Relaxed point defects in BaRhO3 (P63/mmc)

Each is one defect in a periodic cell, named by the atoms that it adds and removes. Nearby atoms may have rearranged, and its site needn't be the most stable one. Unless it was free, the lattice is the bulk crystal's, which may come from another functional.

One O vacancy (Ba12O35Rh12, net moment 11.9 μB), relaxed in r2SCAN:
59
Lattice="0 0 9.6361 8.6215 4.9776 0 -8.6215 4.9776 0" pbc="T T T"
O -4.303 2.522 0.041
O -1.43 2.509 0.038
O -1.443 7.487 0.038
O 1.429 7.499 0.041
O 1.47 2.689 0.206
O 4.278 2.689 0.206
Rh 0.016 6.6 1.098
Rh 5.732 6.6 1.098
Rh -5.748 6.623 1.155
O -2.899 3.128 2.409
Ba -0.1 3.308 2.409
O -7.035 5.786 2.409
O -4.46 5.786 2.409
O -1.287 5.841 2.409
O 1.307 5.801 2.409
O 4.441 5.801 2.409
O 7.035 5.841 2.409
O 0.025 8.106 2.409
Ba 2.874 8.232 2.409
Ba -2.774 8.286 2.409
Rh -5.748 6.623 3.663
Rh 0.016 6.6 3.72
Rh 5.732 6.6 3.72
O 1.47 2.689 4.612
O 4.278 2.689 4.612
O -4.303 2.522 4.777
O -1.43 2.509 4.78
Ba -2.877 4.958 4.84
O -1.443 7.487 4.78
O 1.429 7.499 4.777
Ba 0.003 9.936 4.84
O -0.111 5.04 4.945
O 5.859 5.04 4.945
Ba 2.874 5.015 4.987
O -5.748 5.084 5.012
Rh 0.025 3.29 5.893
Rh -2.899 8.268 5.893
Rh 2.874 8.275 5.904
Ba -2.816 1.651 7.227
O 0.075 1.773 7.227
O -4.444 4.01 7.227
O -1.286 3.981 7.227
O 1.325 4.031 7.227
O 4.422 4.031 7.227
Ba -5.748 6.618 7.227
Ba -0.058 6.628 7.227
O -2.949 6.75 7.227
O 2.874 6.751 7.227
O -1.588 8.959 7.227
O 1.57 8.988 7.227
Rh 2.874 8.275 8.55
Rh 0.025 3.29 8.561
Rh -2.899 8.268 8.561
O -5.748 5.084 9.442
O -0.111 5.04 9.509
Ba 2.874 5.015 9.467
O 5.859 5.04 9.509
Ba -2.877 4.958 9.614
Ba 0.003 9.936 9.614
